Relaxed crystal structures

PbSnTe2 (P4/mmm), relaxed in r2SCANh:
{"group": "P4/mmm", "cell": {"a": 4.561, "c": 6.449}, "sites": [["Pb", "1a", 0, 0, 0], ["Sn", "1d", 0.5, 0.5, 0.5], ["Te", "1b", 0, 0, 0.5], ["Te", "1c", 0.5, 0.5, 0]]}
